Relaxed structures: amorphous SiO2/HfO2 with an oxide layer of 50% Pb and 50% Zr

Each slab has the added oxide between SiO2 below and HfO2 above. Learned potentials melted, quenched and relaxed it. DFT then relaxed only its middle, for up to 12 steps.

A slab (Hf24O108Pb4Si24Zr4), relaxed in r2SCAN:
164
Lattice="10.5 0 0 0 10.5 0 0 0 30" pbc="T T F"
O 8.34 2.939 5.479
O 9.342 5.638 5.718
O 2.795 9.296 5.909
O 0.24 7.899 6.043
O 4.373 0.968 6.067
O 0.444 3.66 6.077
Si 9.357 4.074 6.165
O 2.63 5.498 6.184
O 7.881 7.636 6.439
O 5.598 9.187 6.489
O 5.832 3.13 6.607
Si 9.432 7.019 6.586
Si 4.148 9.952 6.614
O 2.979 3.093 6.684
Si 1.805 4.212 6.809
O 5.072 6.774 6.777
Si 1.552 8.604 6.782
Si 4.413 2.364 6.915
Si 7.42 2.819 6.887
Si 6.339 7.835 7.053
Si 3.541 6.37 7.232
O 8.438 3.956 7.563
O 2.469 7.542 7.646
O 0.802 9.751 7.646
O 7.462 1.465 7.821
O 9.897 6.681 8.126
O 3.784 10.035 8.207
O 1.189 4.68 8.266
O 4.423 2.023 8.504
O 3.766 5.393 8.507
O 6.7 7.83 8.631
Si 0.62 0.262 8.885
O 9.77 1.144 8.871
O 1.883 1.278 8.885
Si 3.447 0.871 9.069
Si 0.252 5.694 9.127
Si 8.202 1.289 9.275
O 7.814 2.604 10.047
Si 3.276 5.962 9.99
O 1.605 6.322 9.996
Si 6.002 7.607 10.126
O 7.922 10.438 10.1
O 9.587 5.283 10.237
O 4.396 7.178 10.187
O 0.891 9.931 10.308
O 3.742 0.91 10.636
O 6.944 6.389 10.643
O 6.047 9.018 10.987
O 3.446 4.9 11.188
Si 8.216 5.574 11.264
Si 7.16 10.13 11.501
Si 7.825 2.588 11.652
O 1.467 2.155 11.783
Si 2.988 1.559 11.917
O 7.574 4.176 11.891
Si 1.229 9.857 11.901
O 6.924 1.217 12.049
O 9.321 2.336 12.138
O 8.818 6.46 12.432
O 1.657 8.389 12.4
O 3.956 2.684 12.547
O 2.625 0.094 12.628
O 7.959 9.327 12.614
O 0.06 0.138 12.702
Si 3.831 4.338 12.69
Pb 0.518 6.376 12.719
Si 0.183 1.792 12.801
O 5.097 5.119 13.277
O 2.552 4.535 13.684
Si 8.321 8.402 13.929
O 9.896 8.075 14.188
Zr 2.921 8.764 14.168
O 0.338 2.366 14.26
O 7.112 7.451 14.48
O 4.772 9.257 14.504
O 2.571 6.893 14.755
Zr 5.772 5.74 15.148
Si 2.591 5.289 15.182
O 8.227 9.54 15.223
O 1.646 9.737 15.19
Pb 1.834 1.958 15.825
O 6.852 4.323 15.818
O 4.023 4.929 15.836
Zr 6.235 9.142 15.905
O 1.268 4.758 15.961
Pb 9.667 5.692 15.977
Zr 10.293 9.352 15.987
Pb 7.672 2.189 16.139
O 5.94 0.577 16.473
O 5.488 7.356 16.527
O 0.082 0.736 16.651
O 0.197 7.55 16.689
O 6.821 9.143 18.051
O 6.841 2.474 18.224
O 9.511 9.389 18.242
O 1.555 2.4 18.297
O 9.481 5.627 18.259
O 4.335 2.353 18.372
O 9.519 2.442 18.417
O 6.762 5.78 18.377
O 1.49 9.376 18.372
O 4.329 9.38 18.364
Hf 5.529 0.61 18.504
O 1.459 5.837 18.53
O 4.275 5.776 18.494
Hf 5.545 7.494 18.642
Hf 0.314 0.643 18.71
Hf 5.569 4.119 18.744
Hf 0.428 7.617 18.734
Hf 0.405 4.082 18.824
Hf 8.152 9.305 19.771
O 7.042 0.546 19.871
Hf 2.977 2.322 19.9
Hf 8.166 2.342 19.886
Hf 8.16 5.812 19.858
Hf 2.962 9.386 19.878
Hf 2.921 5.861 19.952
O 1.808 0.639 20.128
O 7.046 7.598 20.081
O 1.821 4.043 20.244
O 7.027 4.061 20.185
O 1.848 7.65 20.194
O 4.33 0.612 20.322
O 9.526 0.578 20.317
O 4.327 7.609 20.334
O 9.555 7.563 20.256
O 4.341 4.049 20.374
O 9.578 4.117 20.372
O 3.168 2.341 22.018
O 8.419 2.341 22.008
O 3.169 5.84 22.019
O 8.42 5.84 22.008
O 3.168 9.342 22.019
O 8.418 9.342 22.009
O 0.446 2.338 22.208
O 5.693 2.336 22.213
O 0.447 5.838 22.206
O 5.694 5.835 22.211
O 0.445 9.336 22.209
O 5.693 9.336 22.213
Hf 4.58 0.587 22.505
Hf 9.833 0.587 22.493
Hf 4.58 4.086 22.505
Hf 9.832 4.087 22.493
Hf 4.582 7.586 22.503
Hf 9.833 7.586 22.492
Hf 1.915 2.336 23.601
Hf 7.17 2.335 23.595
Hf 1.915 5.836 23.6
Hf 7.169 5.835 23.594
Hf 1.916 9.335 23.601
Hf 7.17 9.335 23.595
O 0.769 0.586 24.021
O 3.21 0.59 23.977
O 6.023 0.586 24.026
O 8.463 0.589 23.965
O 0.768 4.088 24.022
O 3.21 4.087 23.976
O 6.022 4.086 24.026
O 8.462 4.088 23.963
O 0.768 7.585 24.023
O 3.21 7.589 23.975
O 6.022 7.585 24.026
O 8.462 7.588 23.962

A slab (Hf24O108Pb4Si24Zr4), relaxed in r2SCAN:
164
Lattice="10.5 0 0 0 10.5 0 0 0 29" pbc="T T F"
O 6.88 1.986 5.114
O 9.453 3.037 5.103
O 0.9 5.006 5.207
O 8.8 5.603 5.328
O 7.811 8.13 5.349
O 8.746 0.333 5.487
O 3.539 5.602 5.505
O 6.226 5.941 5.607
Si 8.409 1.913 5.69
Si 9.922 4.499 5.723
O 1.839 7.519 5.718
O 4.389 0.881 5.766
O 4.967 3.49 5.812
Si 5.539 1.998 6.037
Si 2.026 5.938 5.971
Si 7.684 6.596 5.95
O 10.185 8.838 6.036
O 2.057 10.131 6.018
Si 4.941 5.082 6.123
Si 8.664 9.329 6.097
Si 1.22 8.806 6.46
Si 3.386 0.126 6.808
O 8.416 2.32 7.261
O 10.035 4.465 7.352
O 3.985 9.291 7.493
O 5.978 1.661 7.582
O 1.813 5.718 7.572
O 7.998 6.759 7.565
O 8.048 9.364 7.617
O 4.933 5.23 7.727
O 3.024 1.074 8.051
O 1.68 3.224 8.149
O 1.264 8.725 8.082
Si 0.859 4.606 8.266
O 5.887 7.891 8.276
Si 7.259 2.281 8.376
Si 7.469 8.053 8.417
Si 4.512 8.521 8.795
Si 2.836 2.364 8.947
O 6.767 3.709 8.97
Si 5.293 4.382 9.023
O 4.156 3.259 9.109
O 7.813 1.334 9.534
O 3.696 7.354 9.564
Si 0.791 9.219 9.578
O 10.144 10.393 9.56
O 0.413 4.891 9.773
O 7.926 7.972 9.941
O 4.556 9.792 9.881
O 5.193 5.315 10.328
Si 9.01 0.711 10.45
O 2.815 1.613 10.395
O 0.286 7.955 10.466
O 2.05 9.688 10.457
Si 3.367 0.057 10.752
Si 3.97 6.297 10.769
O 2.645 5.419 10.972
Si 1.121 4.948 11.22
O 8.204 10.127 11.375
O 9.541 1.79 11.478
Si 7.909 8.555 11.453
O 1.139 3.521 11.935
Pb 5.138 2.291 12.008
Si 0.08 7.563 12.03
O 0.327 5.967 12.165
O 4.386 6.905 12.196
O 6.49 8.352 12.153
O 3.913 0.246 12.254
O 9.029 7.846 12.379
O 6.776 5.818 12.925
Si 5.816 7.128 12.976
O 1.032 8.232 13.155
Si 1.632 2.902 13.334
O 3.305 2.961 13.389
Pb 9.075 1.325 13.566
O 1.104 1.417 13.649
O 6.621 2.565 13.625
Hf 7.171 4.372 14.228
O 9.125 3.494 14.321
Pb 2.911 0.286 14.535
O 5.526 7.6 14.498
O 1.313 3.906 14.611
Hf 1.484 7.411 14.932
O 5.315 4.73 15.006
O 3.014 6.193 14.956
Zr 3.374 4.035 15.251
O 0.083 6.226 15.511
Hf 10.008 4.405 15.862
O 8.018 5.158 15.905
O 2.013 8.943 16.008
O 2.997 2.246 16.107
Zr 4.857 6.569 16.076
O 3.83 4.918 17.019
Pb 7.935 9.146 17.263
O 9 0.697 17.622
O 1.039 3.926 17.564
O 6.228 6.818 17.588
O 3.856 7.6 17.562
O 9.007 3.614 17.652
O 9.026 6.958 17.727
O 1.075 0.22 17.844
O 6.379 0.395 17.877
Hf 2.256 1.921 17.949
O 6.402 3.684 17.927
Zr 7.739 5.442 18.041
O 1.315 7.148 18.076
O 3.565 0.425 18.213
Hf 2.356 9.057 18.164
Hf 7.583 1.997 18.282
Hf 2.367 5.423 18.364
O 3.311 3.256 18.965
Hf 10.155 0.269 19.317
Hf 5.075 7.324 19.34
O 9.105 9.027 19.256
Hf 5.147 0.053 19.419
Zr 10.199 3.7 19.413
Hf 10.173 7.257 19.35
Hf 5.096 3.917 19.453
O 9.065 5.39 19.646
O 3.866 5.683 19.64
O 3.807 8.916 19.64
O 1.025 2.014 19.75
O 8.903 2.026 19.794
O 6.388 5.554 19.837
O 6.33 8.925 19.819
O 1.059 9.031 19.823
O 6.069 1.997 19.871
O 1.071 5.328 19.911
O 5.149 0.241 21.529
O 10.398 0.239 21.526
O 5.147 3.739 21.53
O 10.397 3.734 21.522
O 5.147 7.239 21.529
O 10.395 7.237 21.522
O 2.428 0.237 21.72
O 7.678 0.243 21.724
O 2.428 3.74 21.717
O 7.676 3.741 21.723
O 2.427 7.238 21.722
O 7.677 7.242 21.729
Hf 1.313 1.988 22.003
Hf 6.562 1.991 22.013
Hf 1.315 5.487 22.004
Hf 6.565 5.491 22.014
Hf 1.315 8.988 22.005
Hf 6.565 8.992 22.012
Hf 3.9 0.238 23.112
Hf 9.152 0.241 23.112
Hf 3.898 3.738 23.113
Hf 9.152 3.738 23.11
Hf 3.901 7.237 23.114
Hf 9.155 7.239 23.113
O 2.755 1.991 23.529
O 5.198 1.988 23.489
O 8.007 1.992 23.537
O 10.45 1.989 23.482
O 2.755 5.488 23.534
O 5.199 5.49 23.488
O 8.009 5.489 23.54
O 10.45 5.486 23.479
O 2.756 8.989 23.535
O 5.199 8.988 23.485
O 8.008 8.995 23.539
O 10.45 8.984 23.481

A slab (Hf24O108Pb4Si24Zr4), relaxed in r2SCAN:
164
Lattice="10.5 0 0 0 10.5 0 0 0 30" pbc="T T F"
O 8.882 0.385 5.397
O 0.942 1.291 5.49
O 3.593 0.827 5.624
O 0.524 9.231 5.619
O 6.196 0.616 5.709
O 0.556 6.672 5.851
Si 10.387 0.167 5.977
O 2.601 3.229 6.132
Si 7.65 1.052 6.242
Si 2.325 1.642 6.233
O 7.774 2.646 6.19
O 9.667 4.363 6.348
O 2.803 8.039 6.356
O 5.389 7.23 6.539
Si 1.197 8.036 6.472
Si 4.857 0.524 6.607
O 7.023 5.058 6.613
O 4.294 5.002 6.944
Si 0.125 5.529 6.918
Si 8.195 3.984 6.969
Si 5.708 5.776 7.2
Si 4.173 8.086 7.216
Si 2.924 4.26 7.347
O 4.696 9.592 7.309
O 10.269 0.291 7.587
O 1.544 5.079 7.577
O 7.701 0.554 7.795
O 2.305 1.253 7.836
O 4.858 1.587 7.865
O 9.619 6.216 8.011
O 0.794 8.129 8.069
O 8.791 8.791 8.491
Si 8.999 10.402 8.497
O 8.339 3.732 8.566
Si 3.509 1.893 8.743
O 3.883 7.493 8.71
Si 9.894 7.629 8.748
O 3.242 3.494 8.752
O 5.988 5.991 8.788
Si 5.104 7.034 9.668
Si 8.967 4.013 10.028
O 9.226 0.285 10.059
O 3.407 1.09 10.171
O 6.005 8.299 10.157
O 10.485 4.62 10.253
O 10.126 7.697 10.324
O 1.766 9.327 10.537
O 7.921 5.051 10.667
O 0.936 1.358 10.85
O 9.011 2.662 10.904
O 4.444 6.418 10.995
Si 2.198 0.342 11.062
Si 9.85 1.309 11.16
Si 0.907 8.119 11.245
O 1.482 6.58 11.412
Si 6.688 8.501 11.62
Si 0.521 5.276 11.66
O 7.915 7.443 11.773
Si 8.111 5.852 12.049
O 7.158 9.956 12.015
Si 4.256 7.12 12.45
O 9.666 5.689 12.513
O 2.636 0.191 12.604
Pb 5.31 0.667 12.737
O 1.408 4.356 12.656
O 3.067 8.127 12.722
O 0.378 8.7 12.682
O 9.744 1.056 12.78
O 5.601 7.999 12.77
O 6.995 5.37 13.066
O 4.125 5.817 13.421
O 5.827 2.628 13.91
Pb 8.819 8.658 13.938
Zr 1.927 9.184 14.068
Hf 2.283 5.212 14.227
Si 10.188 1.247 14.349
Zr 5.662 4.527 14.275
O 1.683 6.982 14.69
O 1.139 0.65 14.769
O 6.092 10.359 14.838
O 9.95 2.716 15.003
O 9.096 0.295 15.161
O 3.792 4.532 15.517
O 3.446 9.221 15.46
O 8.974 6.78 15.559
O 0.327 8.794 15.559
Pb 7.17 1.746 15.68
O 6.982 4.512 15.661
O 1.114 4.733 15.793
Hf 5.327 8.974 15.961
O 6.092 7.176 16.114
Hf 0.356 6.801 16.33
Pb 3.002 0.927 16.72
Hf 10.424 3.433 16.842
Hf 7.574 6.02 16.781
Zr 9.973 10.011 17.027
O 9.605 5.166 17.401
O 7.865 9.574 17.378
O 9.615 1.621 17.549
O 4.475 2.703 17.544
Zr 3.281 4.593 17.472
O 1.761 3.081 17.775
O 1.978 6.309 17.764
O 5.313 9.845 17.761
O 10.176 8.024 17.86
O 1.372 10.347 17.887
O 7.371 4.271 18.061
Si 6.761 10.145 18.451
O 4.838 5.011 18.582
O 6.966 1.259 18.676
Hf 5.817 3.282 18.81
O 7.78 6.695 18.924
O 10.122 3.407 19.333
O 9.638 10.148 19.252
Hf 8.732 4.914 19.476
Hf 9.035 1.603 19.572
Hf 9.082 8.171 19.615
Hf 1.619 6.777 19.721
O 2.898 1.312 19.823
Hf 1.603 2.871 19.847
O 2.871 8.425 19.841
O 2.516 4.772 19.893
O 10.196 6.208 19.877
O 7.109 9.482 19.911
Hf 1.349 10.091 19.883
O 7.595 3.149 20.198
O 0.404 1.356 20.489
O 0.457 8.4 20.493
O 4.944 3.096 20.84
O 4.874 6.574 21.104
O 4.843 10.092 21.175
O 8.265 1.155 21.58
O 8.248 5.072 21.564
O 8.289 8.12 21.599
Hf 3.846 1.271 21.694
Hf 3.81 4.884 21.658
O 2.42 6.55 21.72
Hf 3.858 8.349 21.66
O 2.477 3.064 21.765
O 2.409 10.125 21.766
Hf 6.759 3.071 21.997
Hf 6.759 6.575 21.997
Hf 6.759 10.072 22
O 5.869 1.322 22.622
O 5.871 4.822 22.615
O 5.869 8.322 22.624
O 10.344 3.062 22.654
O 10.344 6.568 22.656
O 10.343 10.066 22.665
Hf 9.281 1.32 23.37
Hf 9.283 4.821 23.357
Hf 9.281 8.32 23.366
O 2.921 1.318 23.543
O 2.923 4.822 23.542
Hf 1.595 3.067 23.59
Hf 1.596 6.569 23.592
O 2.925 8.32 23.553
Hf 1.596 10.066 23.596
O 8.067 3.07 23.717
O 8.065 6.564 23.712
O 8.065 10.066 23.723
O 0.556 1.321 24.439
O 0.556 4.815 24.43
O 0.555 8.315 24.437

A slab (Hf24O108Pb4Si24Zr4), relaxed in r2SCAN:
164
Lattice="10.5 0 0 0 10.5 0 0 0 30" pbc="T T F"
O 8.595 2.858 5.491
O 0.786 3.398 5.667
O 10.207 0.818 5.755
O 5.875 2.416 5.812
O 2.65 5.409 5.83
O 3.262 2.797 5.966
O 3.583 8.041 6.039
O 1.741 9.798 6.032
Si 10.053 2.413 6.093
O 4.184 0.282 6.252
Si 7.246 3.088 6.392
Si 2.167 3.931 6.371
O 9.866 8.601 6.45
Si 4.482 1.883 6.497
O 5.073 6.066 6.604
Si 3.532 6.531 6.643
O 7.477 7.368 6.641
Si 3.209 9.513 6.627
Si 0.245 10.005 6.566
O 7.181 4.684 6.675
Si 6.567 6.095 7.178
Si 8.673 8.107 7.474
O 10.048 2.59 7.703
O 7.49 2.323 7.801
O 2.063 4.099 8.005
O 4.572 2.184 8.086
O 2.935 6.519 8.164
O 3.147 9.309 8.229
O 0.291 10.341 8.156
O 8.343 9.506 8.268
Si 8.811 2.454 8.723
O 8.938 7.068 8.743
O 6.499 6.269 8.799
O 5.536 10.309 8.866
Si 2.335 5.307 9.076
Si 9.527 10.202 9.165
Si 5.09 1.32 9.358
Si 4.1 9.731 9.462
O 8.974 1.146 9.642
O 8.853 3.773 9.606
O 0.977 5.817 9.792
Si 7.664 6.773 9.786
O 3.743 0.709 10.133
O 3.35 4.874 10.286
O 6.164 1.947 10.382
O 10.088 9.488 10.45
O 6.877 7.95 10.58
O 4.282 8.593 10.57
O 7.916 5.685 10.942
Si 8.745 4.319 11.105
Si 0.523 6.015 11.34
Si 5.475 7.905 11.426
O 9.971 7.226 11.53
O 5.381 3.975 11.668
Si 4.125 5.003 11.73
Si 6.372 2.746 11.78
O 10.182 4.654 11.757
O 4.888 6.458 11.84
Si 9.94 8.793 11.873
O 7.901 3.263 11.985
O 1.722 6.322 12.315
O 8.507 9.119 12.509
O 5.869 8.741 12.773
O 0.611 9.368 12.81
O 6.101 1.854 13.098
O 3.357 4.576 13.088
Si 7.308 8.848 13.538
Pb 2.822 1.681 13.928
Zr 2.106 5.852 14.25
Si 0.901 9.185 14.414
O 7.329 10.293 14.372
Si 6.214 1.032 14.493
O 7.545 7.576 14.476
Pb 6.543 5.42 14.599
O 4.729 0.476 14.716
O 1.048 7.598 14.702
O 2.241 10.05 14.72
O 3.745 6.518 15.109
O 10.104 9.756 15.236
O 1.005 4.69 15.474
O 8.52 5.068 15.512
O 6.941 1.748 15.757
O 9.852 2.097 15.879
Hf 8.635 0.502 16.053
O 2.982 1.744 16.129
Pb 9.295 7.435 16.113
Zr 9.839 3.993 16.379
Zr 3.587 10.291 16.396
O 5.999 5.859 16.718
Zr 4.372 7.169 16.835
O 5.186 9.003 16.764
O 7.982 9.252 16.848
O 2.553 8.657 16.993
Pb 1.493 1.989 17.801
O 8.516 0.978 18.089
O 8.13 3.779 18.205
O 0.104 4.264 18.331
O 3.15 6.592 18.385
O 8.137 7.09 18.354
Hf 6.871 8.897 18.41
O 0.34 10.381 18.437
O 3.122 0.294 18.475
O 5.615 3.728 18.596
Hf 6.839 5.456 18.646
O 5.927 0.264 18.671
O 0.479 7.195 18.677
O 5.607 7.278 18.684
Hf 6.899 2.097 18.761
Hf 1.598 8.93 18.759
O 2.718 3.656 18.923
Hf 1.648 5.397 19.117
Hf 9.546 0.316 19.932
O 8.283 9.133 19.878
Hf 4.405 0.053 20.042
Hf 9.392 3.762 20.02
Hf 9.397 7.282 20.015
Hf 4.27 3.86 20.106
O 8.253 5.466 20.22
Hf 4.202 7.174 20.165
O 3.038 8.858 20.162
O 8.044 2.111 20.331
O 0.154 2.035 20.45
O 5.151 1.975 20.463
O 5.561 5.485 20.462
O 5.535 8.955 20.543
O 0.251 5.444 20.594
O 2.995 5.54 20.637
O 0.231 8.999 20.559
O 4.321 0.238 22.196
O 9.571 0.243 22.19
O 4.317 3.741 22.194
O 9.565 3.743 22.192
O 4.319 7.241 22.197
O 9.569 7.235 22.194
O 1.596 0.236 22.392
O 6.848 0.238 22.383
O 1.594 3.738 22.397
O 6.844 3.738 22.384
O 1.596 7.231 22.395
O 6.846 7.238 22.385
Hf 0.482 1.987 22.678
Hf 5.73 1.987 22.675
Hf 0.48 5.485 22.684
Hf 5.73 5.488 22.674
Hf 0.483 8.985 22.677
Hf 5.73 8.988 22.678
Hf 3.067 0.235 23.782
Hf 8.317 0.238 23.774
Hf 3.068 3.735 23.783
Hf 8.314 3.737 23.775
Hf 3.068 7.234 23.784
Hf 8.315 7.236 23.776
O 4.361 1.987 24.148
O 9.608 1.99 24.147
O 9.609 8.99 24.144
O 1.919 1.986 24.208
O 7.167 1.987 24.201
O 1.921 5.485 24.215
O 4.364 5.488 24.151
O 7.168 5.488 24.2
O 9.609 5.486 24.155
O 1.919 8.984 24.207
O 4.361 8.99 24.154
O 7.169 8.988 24.202

A slab (Hf24O108Pb4Si24Zr4), relaxed in r2SCAN:
164
Lattice="10.5 0 0 0 10.5 0 0 0 29" pbc="T T F"
O 8.186 3.61 5.037
O 2.804 2.815 5.056
O 5.684 2.677 5.203
O 4.209 0.537 5.267
O 9.304 6.249 5.294
O 7.726 0.898 5.421
O 0.268 4.088 5.377
O 0.856 7.983 5.478
Si 4.201 2.12 5.629
Si 7.235 2.443 5.712
Si 9.264 4.665 5.71
O 8.827 8.846 5.72
O 6.186 9.282 5.699
O 3.549 8.567 5.787
Si 1.425 3.113 5.947
Si 9.853 7.605 6.03
Si 4.667 9.713 6.088
Si 7.643 9.903 6.113
O 0.707 1.694 6.341
Si 2.077 8.446 6.462
O 1.689 9.894 7.067
O 4.124 2.274 7.235
O 7.365 2.613 7.334
O 1.978 3.761 7.333
O 8.797 4.752 7.265
Si 0.971 0.713 7.624
O 2.145 7.383 7.695
O 10.065 7.369 7.656
O 4.688 10.034 7.676
O 7.71 10.076 7.723
Si 2.926 2.761 8.202
Si 7.881 3.848 8.252
O 10.11 0.345 8.387
O 1.993 1.491 8.632
O 6.703 4.953 8.691
Si 0.854 7.152 8.659
O 5.418 7.522 8.681
Si 4.809 9.04 8.994
Si 8.696 10.307 8.983
O 3.598 3.445 9.461
O 8.77 3.392 9.499
Si 6.074 6.236 9.5
O 1.011 5.866 9.636
O 3.347 8.889 9.648
O 0.833 8.431 9.678
O 8.724 8.924 9.81
O 8.201 0.917 10.019
O 5.684 9.824 10.106
O 4.888 5.571 10.418
O 7.171 6.908 10.466
Si 2.095 8.731 10.641
Si 8.631 2.314 10.726
Si 4.026 4.266 10.769
Si 8.069 8.129 11.046
Si 1.495 5.857 11.211
O 2.603 4.693 11.447
O 7.256 2.749 11.47
O 2.229 7.293 11.533
O 9.905 2.241 11.671
Si 5.762 9.773 11.743
O 4.703 3.219 11.788
O 1.98 9.772 11.831
O 9.232 7.468 11.946
O 7.231 9.118 12.027
Pb 1.581 2.159 12.118
O 0.277 5.45 12.177
O 5.707 0.788 12.366
Si 5.984 2.377 12.351
O 4.62 8.871 12.385
O 8.062 5.169 12.692
Si 9.384 6.085 12.782
Hf 2.927 8.61 13.463
O 6.256 2.965 13.852
O 2.929 0.062 14.239
O 2.601 6.639 14.236
O 1.528 2.853 14.274
Zr 6.897 4.861 14.298
O 1.013 8.594 14.305
O 9.55 6.299 14.372
O 5.582 6.172 14.621
Pb 0.729 0.208 14.883
Hf 0.758 6.854 15.335
O 4.168 8.494 15.268
Si 1.984 3.618 15.611
O 3.425 4.39 15.623
Pb 7.624 1.844 15.691
Zr 3.899 6.349 15.776
Zr 3.958 10.299 15.988
O 5.734 0.837 16.204
O 7.16 4.273 16.194
O 0.926 4.789 16.176
O 10.136 7.791 16.68
O 1.997 10.418 16.74
O 2.228 7.199 16.845
Pb 7.848 7.97 16.784
O 1.893 2.64 16.934
O 5.038 5.851 17.757
O 7.523 9.878 17.912
O 7.429 2.363 17.998
Hf 6.296 4.179 18.039
O 4.557 9.833 17.977
O 10.084 2.529 18.069
O 4.936 2.65 18.126
O 10.154 9.821 18.107
Hf 0.985 0.918 18.259
Hf 0.99 4.098 18.298
Hf 0.978 8.083 18.301
Zr 6.116 0.752 18.408
O 0.254 6.03 18.483
O 8.088 7.589 18.986
O 2.75 4.616 19.171
O 7.855 4.577 19.257
O 1.91 9.881 19.252
O 1.94 2.226 19.421
O 2.683 7.544 19.418
Hf 8.828 2.515 19.637
Hf 4.095 6.154 19.572
Hf 8.826 9.656 19.584
Hf 3.757 2.806 19.72
Hf 9.198 6.099 19.713
Hf 3.728 9.359 19.726
O 7.581 0.817 19.976
O 4.751 0.843 20.096
O 10.143 0.885 20.111
O 10.27 4.176 20.13
O 5.165 4.38 20.123
O 10.301 7.969 20.142
O 5.104 7.849 20.178
O 3.843 2.598 21.794
O 9.094 2.606 21.797
O 3.849 6.104 21.793
O 9.097 6.103 21.799
O 3.847 9.61 21.797
O 9.098 9.603 21.798
O 1.122 2.604 21.993
O 6.372 2.601 21.991
O 1.124 6.102 21.987
O 6.375 6.104 21.994
O 1.124 9.603 21.995
O 6.376 9.604 21.988
Hf 0.01 0.853 22.281
Hf 5.257 0.852 22.281
Hf 0.008 4.353 22.282
Hf 5.261 4.352 22.277
Hf 0.01 7.852 22.282
Hf 5.262 7.854 22.279
Hf 2.595 2.602 23.381
Hf 7.843 2.602 23.381
Hf 2.596 6.101 23.376
Hf 7.847 6.102 23.384
Hf 2.596 9.603 23.383
Hf 7.845 9.603 23.381
O 3.89 4.352 23.747
O 3.89 7.854 23.749
O 1.447 0.853 23.809
O 3.889 0.854 23.757
O 6.696 0.852 23.807
O 9.137 0.855 23.752
O 1.449 4.355 23.806
O 6.698 4.353 23.806
O 9.139 4.354 23.756
O 1.449 7.85 23.807
O 6.699 7.856 23.809
O 9.14 7.853 23.755

A slab (Hf24O108Pb4Si24Zr4), relaxed in r2SCAN:
164
Lattice="10.5 0 0 0 10.5 0 0 0 29" pbc="T T F"
O 7.322 1.73 5.085
O 6.641 9.567 5.164
O 9.236 10.458 5.193
O 0.609 8.67 5.309
O 7.77 4.581 5.402
O 7.495 7.1 5.35
Si 7.697 0.242 5.637
O 1.306 0.767 5.553
O 10.034 6.24 5.616
O 2.22 6.694 5.81
O 4.83 7.526 5.752
Si 0.179 10.134 5.848
Si 6.352 8.117 5.896
O 3.028 2.708 6.023
Si 7.357 3.101 5.991
Si 8.454 5.959 5.992
O 4.219 4.967 6.112
Si 0.727 7.261 6.11
Si 3.73 6.478 6.377
O 5.844 3.1 6.608
Si 1.938 1.7 6.725
Si 4.263 3.494 6.779
O 8.655 2.882 6.92
O 7.672 0.173 7.271
O 0.671 2.4 7.526
O 6.643 8.289 7.479
O 0.143 10.117 7.478
O 8.443 6.073 7.626
O 0.541 7.594 7.711
O 2.887 0.908 7.811
O 3.634 6.554 7.974
Si 9.725 2.888 8.107
Si 7.491 9.409 8.28
O 3.903 3.24 8.372
Si 0.024 8.908 8.559
O 10.012 4.357 8.742
O 8.917 8.758 8.716
Si 8.854 5.486 9.044
Si 3.647 1.751 9.054
O 8.989 2.16 9.465
Si 3.213 6.85 9.475
O 4.833 0.778 9.638
O 7.341 5.194 9.593
O 6.744 9.635 9.607
O 2.716 8.376 9.705
O 2 5.852 9.911
O 0.579 9.542 9.961
O 9.714 6.335 10.113
O 4.542 6.85 10.398
O 3.015 2.314 10.451
Si 5.931 0.039 10.615
O 5.177 3.998 10.892
Si 0.655 6.056 10.85
Si 1.666 8.759 10.88
Si 8.321 2.157 11.002
Si 6.578 4.809 10.972
O 7.072 1.083 11.15
O 7.647 3.632 11.457
O 0.877 7.519 11.501
Si 4.044 3.001 11.584
O 5.542 9.211 11.601
Si 5.278 7.522 11.677
O 6.416 6.266 11.842
O 0.602 5.007 12.041
O 9.384 1.883 12.185
O 2.414 9.315 12.204
O 4.672 1.761 12.392
O 3.134 3.956 12.49
Pb 1.097 1.872 12.943
O 4.324 7.56 12.989
Si 2.938 8.324 13.484
Pb 9.08 4.27 13.589
Zr 2.026 5.049 13.71
O 2.009 7.088 13.92
Pb 5.016 0.631 14.265
O 0.652 3.746 14.329
Pb 8.678 0.279 14.557
O 3.143 9.476 14.617
O 0.338 0.621 14.758
O 7.941 2.491 14.922
O 2.866 1.804 15.23
O 3.276 4.472 15.207
O 8.295 5.29 15.658
Hf 1.881 0.019 15.923
O 5.181 2.479 15.914
Si 3.622 3.082 15.882
O 8.573 8.5 15.902
O 5.69 8.425 16.059
Hf 7.136 3.714 16.209
O 5.795 5.32 16.242
Hf 7.16 7.031 16.203
O 0.945 8.947 16.52
O 3.607 0.025 17.471
O 3.462 3.322 17.535
Zr 9.8 8.594 17.513
O 9.024 0.137 17.727
O 1.183 0.777 17.714
O 8.611 3.416 17.708
O 8.609 6.788 17.746
O 3.625 7.03 17.788
O 6.16 0.123 17.896
O 0.694 3.556 17.895
O 0.649 6.844 17.949
Zr 4.885 8.808 17.87
O 6.037 3.466 18.041
O 6.161 7.026 18.037
Hf 4.812 5.395 18.096
Hf 4.839 1.681 18.176
Zr 9.997 5.22 18.219
Hf 10.019 1.827 18.26
Hf 2.159 7.115 19.293
Hf 2.132 3.486 19.357
O 3.245 5.176 19.426
O 8.617 8.736 19.398
O 3.35 8.846 19.448
Hf 2.168 10.477 19.369
Hf 7.527 10.465 19.381
Hf 7.413 3.468 19.512
Hf 7.496 7.039 19.518
O 3.34 1.742 19.552
O 8.579 1.766 19.708
O 8.582 5.187 19.687
O 0.852 8.867 19.735
O 6.003 5.292 19.846
O 6.098 8.804 19.81
O 0.748 1.803 19.909
O 6.043 1.76 19.874
O 0.761 5.192 19.876
O 1.944 0.025 21.529
O 7.193 0.025 21.518
O 1.942 3.523 21.525
O 7.191 3.528 21.518
O 1.944 7.029 21.524
O 7.192 7.024 21.517
O 4.665 0.029 21.711
O 9.918 0.026 21.718
O 4.662 3.526 21.71
O 9.916 3.527 21.718
O 4.666 7.027 21.718
O 9.915 7.029 21.713
Hf 0.533 1.777 22.01
Hf 5.781 1.778 21.998
Hf 0.529 5.279 22.004
Hf 5.779 5.276 22
Hf 0.534 8.776 22.009
Hf 5.782 8.778 21.998
Hf 3.2 0.025 23.11
Hf 8.445 0.025 23.104
Hf 3.195 3.525 23.108
Hf 8.443 3.526 23.105
Hf 3.195 7.026 23.109
Hf 8.442 7.026 23.103
O 1.901 1.777 23.486
O 4.345 1.776 23.527
O 7.149 1.779 23.471
O 9.59 1.776 23.531
O 1.898 5.28 23.476
O 4.34 5.272 23.529
O 7.145 5.277 23.475
O 9.588 5.279 23.528
O 1.903 8.775 23.484
O 4.346 8.779 23.527
O 7.15 8.777 23.472
O 9.591 8.774 23.531
